Relaxed point defects in CoAl (Pm-3m)

Each is one defect in a periodic cell, named by the atoms that it adds and removes. Nearby atoms may have rearranged, and its site needn't be the most stable one. Unless it was free, the lattice is the bulk crystal's, which may come from another functional.

One Co vacancy (Al32Co31, net moment 1.2 μB), relaxed in r2SCAN:
63
Lattice="-5.7644 5.6188 5.6188 -5.7644 5.6188 -5.6188 -5.7644 -5.6188 -5.6188" pbc="T T T"
Al -7.209 -1.403 -7.027
Al -10.084 1.409 -7.022
Al -7.209 1.403 -7.027
Co -5.764 -2.766 -5.619
Co -8.647 0 -5.619
Co -5.764 0 -5.619
Co -14.424 2.823 -5.619
Co -11.529 2.809 -5.619
Co -8.634 2.823 -5.619
Co -5.764 2.766 -5.619
Al -7.168 -4.246 -4.246
Al -4.361 -4.246 -4.246
Al -7.209 -1.403 -4.21
Al -4.32 -1.403 -4.21
Al -10.084 1.409 -4.215
Al -7.209 1.403 -4.21
Al -4.32 1.403 -4.21
Al -12.967 4.21 -4.21
Al -10.091 4.21 -4.21
Al -7.168 4.246 -4.246
Al -4.361 4.246 -4.246
Co -5.764 -2.82 -2.82
Co -2.882 -2.809 -2.809
Co -8.659 0 -2.796
Co -5.764 0 -2.81
Co -2.87 0 -2.796
Co -11.529 2.799 -2.799
Co -8.647 2.809 -2.809
Co -5.764 2.82 -2.82
Co -2.882 2.809 -2.809
Co -14.424 5.619 -2.823
Co -11.529 5.619 -2.809
Co -8.634 5.619 -2.823
Co -5.764 5.619 -2.766
Al -7.203 -1.409 -1.409
Al -4.326 -1.409 -1.409
Al -12.932 1.373 -1.373
Al -10.126 1.373 -1.373
Al -7.203 1.409 -1.409
Al -4.326 1.409 -1.409
Al -10.084 4.215 -1.409
Al -7.209 4.21 -1.403
Al -4.32 4.21 -1.403
Al -10.084 7.022 -1.409
Al -7.209 7.027 -1.403
Co -8.605 0 0
Co -5.764 0 0
Co -2.924 0 0
Co -8.659 2.796 0
Co -5.764 2.81 0
Co -2.87 2.796 0
Co -8.647 5.619 0
Co -5.764 5.619 0
Al -7.203 1.409 1.409
Al -4.326 1.409 1.409
Al -7.209 4.21 1.403
Al -4.32 4.21 1.403
Al -7.209 7.027 1.403
Co -5.764 2.82 2.82
Co -2.882 2.809 2.809
Co -5.764 5.619 2.766
Al -7.168 4.246 4.246
Al -4.361 4.246 4.246
